Relaxed crystal structures

Na3NiH5 (Cmcm), relaxed in r2SCAN:
{"group": "Cmcm", "cell": {"a": 8.735, "b": 7.091, "c": 6.707}, "sites": [["Ni", "4c", 0, 0.2413, 0.25], ["Na", "4c", 0, 0.8497, 0.25], ["Na", "8e", 0.3152, 0, 0], ["H", "4c", 0, 0.4848, 0.25], ["H", "16h", 0.1193, 0.1997, 0.0917]]}

Li3NiH5 (P4/mmm), relaxed in r2SCAN:
{"group": "P4/mmm", "cell": {"a": 3.238, "c": 6.776}, "sites": [["Li", "1a", 0, 0, 0], ["Li", "2h", 0.5, 0.5, 0.2993], ["Ni", "1b", 0, 0, 0.5], ["H", "1c", 0.5, 0.5, 0], ["H", "2e", 0, 0.5, 0.5], ["H", "2g", 0, 0, 0.2711]]}

Li3CuH5 (P4/mbm), relaxed in r2SCAN:
{"group": "P4/mbm", "cell": {"a": 4.605, "c": 7.134}, "sites": [["Li", "2a", 0, 0, 0], ["Li", "4f", 0, 0.5, 0.2871], ["Cu", "2b", 0, 0, 0.5], ["H", "2d", 0, 0.5, 0], ["H", "4e", 0, 0, 0.2624], ["H", "4h", 0.2286, 0.7286, 0.5]]}

Li3CrH5 (P4/mbm), relaxed in r2SCAN:
{"group": "P4/mbm", "cell": {"a": 4.503, "c": 7.226}, "sites": [["Li", "2a", 0, 0, 0], ["Li", "4f", 0, 0.5, 0.2689], ["Cr", "2b", 0, 0, 0.5], ["H", "2d", 0, 0.5, 0], ["H", "4e", 0, 0, 0.2601], ["H", "4h", 0.1683, 0.6683, 0.5]]}

Li3MnH5 (P4/mbm), relaxed in r2SCAN:
{"group": "P4/mbm", "cell": {"a": 4.546, "c": 7.044}, "sites": [["Li", "2a", 0, 0, 0], ["Li", "4f", 0, 0.5, 0.2788], ["Mn", "2b", 0, 0, 0.5], ["H", "2d", 0, 0.5, 0], ["H", "4e", 0, 0, 0.2638], ["H", "4h", 0.194, 0.694, 0.5]]}

Li3CrH5 (Cm), relaxed in r2SCAN:
{"group": "Cm", "cell": {"a": 9.234, "b": 3.755, "c": 6.261, "beta": 131.8}, "sites": [["Cr", "2a", 0, 0, 0], ["Li", "2a", 0.1815, 0, 0.5736], ["Li", "2a", 0.6458, 0, 0.8554], ["Li", "2a", 0.8083, 0, 0.3987], ["H", "2a", 0.5145, 0, -0.0022], ["H", "2a", 0.0641, 0, 0.7728], ["H", "2a", 0.9185, 0, 0.1959], ["H", "2a", 0.2413, 0, 0.3364], ["H", "2a", 0.7497, 0, 0.6719]]}
